Relaxed structures: Fm-3m KF(100) on I41/amd TiO2(112)

2 cells of KF(100) on 1 of TiO2(112), with [010] along [1-10]; the film is strained by +3.5% and +1.5% in the plane and −0.7% along its normal. The learned potential PET-MAD placed the film on the substrate, for up to three pairs of terminations. DFT then relaxed up to 6 Å on each side of the interface, with the rest of the substrate held and the rest of the film rigid, and the same atoms of each slab alone.

The interface (14 F, 14 K, 32 O and 16 Ti atoms), relaxed in r2SCAN+rVV10:
76
Lattice="5.3533 0 0 0 5.4594 0 0 0 50.4" pbc="T T F"
O 5.276 2.22 7.082
O 4.09 4.95 7.084
Ti 4.228 1.005 8.069
Ti 5.136 3.733 8.069
O 0.067 0.151 9.063
O 3.947 2.88 9.064
O 2.679 0.786 9.325
O 1.334 3.515 9.326
Ti 1.419 5.182 10.348
Ti 2.595 2.453 10.352
O 1.326 1.464 11.317
O 2.688 4.193 11.319
O 3.99 2.121 11.702
O 0.023 4.851 11.701
Ti 0 1.102 12.663
Ti 4.015 3.832 12.663
O 4.015 0.102 13.636
O 0 2.831 13.636
O 1.338 0.79 14.023
O 2.677 3.52 14.023
Ti 1.338 2.519 14.996
Ti 2.677 5.249 14.996
O 2.677 1.519 15.969
O 1.338 4.249 15.969
O 0 2.208 16.356
O 4.015 4.937 16.356
Ti 4.015 1.207 17.329
Ti 0 3.937 17.329
O 0 0.207 18.302
O 4.015 2.937 18.302
O 2.677 0.895 18.689
O 1.338 3.625 18.689
Ti 2.677 2.625 19.662
Ti 1.338 5.354 19.662
O 1.311 1.617 20.622
O 2.704 4.347 20.622
O 4.006 2.272 21.021
O 0.008 5.002 21.021
Ti 5.301 1.287 21.987
Ti 4.067 4.016 21.988
O 4.072 0.209 23.053
O 5.296 2.939 23.053
O 1.344 0.9 23.225
O 2.671 3.63 23.226
Ti 2.516 0.077 24.273
Ti 1.498 2.806 24.273
O 2.609 1.624 25.209
O 1.405 4.353 25.209
F 0.627 2.444 27.489
F 3.389 5.174 27.491
K 3.346 2.496 27.576
K 0.669 5.224 27.576
K 0.669 2.472 30.14
K 3.354 5.202 30.14
F 3.343 2.468 30.171
F 0.679 5.198 30.171
F 0.675 2.469 32.774
K 3.351 2.469 32.774
K 0.675 5.199 32.774
F 3.351 5.199 32.774
K 0.675 2.469 35.395
F 3.351 2.469 35.395
F 0.675 5.199 35.395
K 3.351 5.199 35.395
F 0.675 2.469 38.016
K 3.351 2.469 38.016
K 0.675 5.199 38.016
F 3.351 5.199 38.016
K 0.684 2.477 40.64
K 3.361 5.207 40.64
F 3.35 2.47 40.652
F 0.674 5.2 40.652
F 0.672 2.466 43.243
F 3.349 5.196 43.243
K 3.35 2.469 43.263
K 0.674 5.199 43.263

The strained slab of Fm-3m KF(100) alone (14 F and 14 K atoms), relaxed in r2SCAN+rVV10:
28
Lattice="5.3533 0 0 0 5.4594 0 0 0 28.8" pbc="T T F"
F 0.678 2.467 6.549
K 3.355 2.468 6.532
K 0.678 5.197 6.532
F 3.354 5.197 6.549
F 3.354 2.468 9.149
F 0.678 5.197 9.149
K 0.679 2.467 9.158
K 3.355 5.197 9.158
F 0.679 2.467 11.779
K 3.356 2.467 11.779
K 0.679 5.197 11.779
F 3.356 5.197 11.779
K 0.679 2.467 14.4
F 3.356 2.467 14.4
F 0.679 5.197 14.4
K 3.356 5.197 14.4
F 0.679 2.467 17.021
K 3.356 2.467 17.021
K 0.679 5.197 17.021
F 3.356 5.197 17.021
K 0.688 2.475 19.645
K 3.365 5.205 19.645
F 3.355 2.469 19.657
F 0.678 5.198 19.657
F 0.677 2.465 22.248
F 3.353 5.194 22.248
K 3.355 2.467 22.268
K 0.678 5.197 22.268
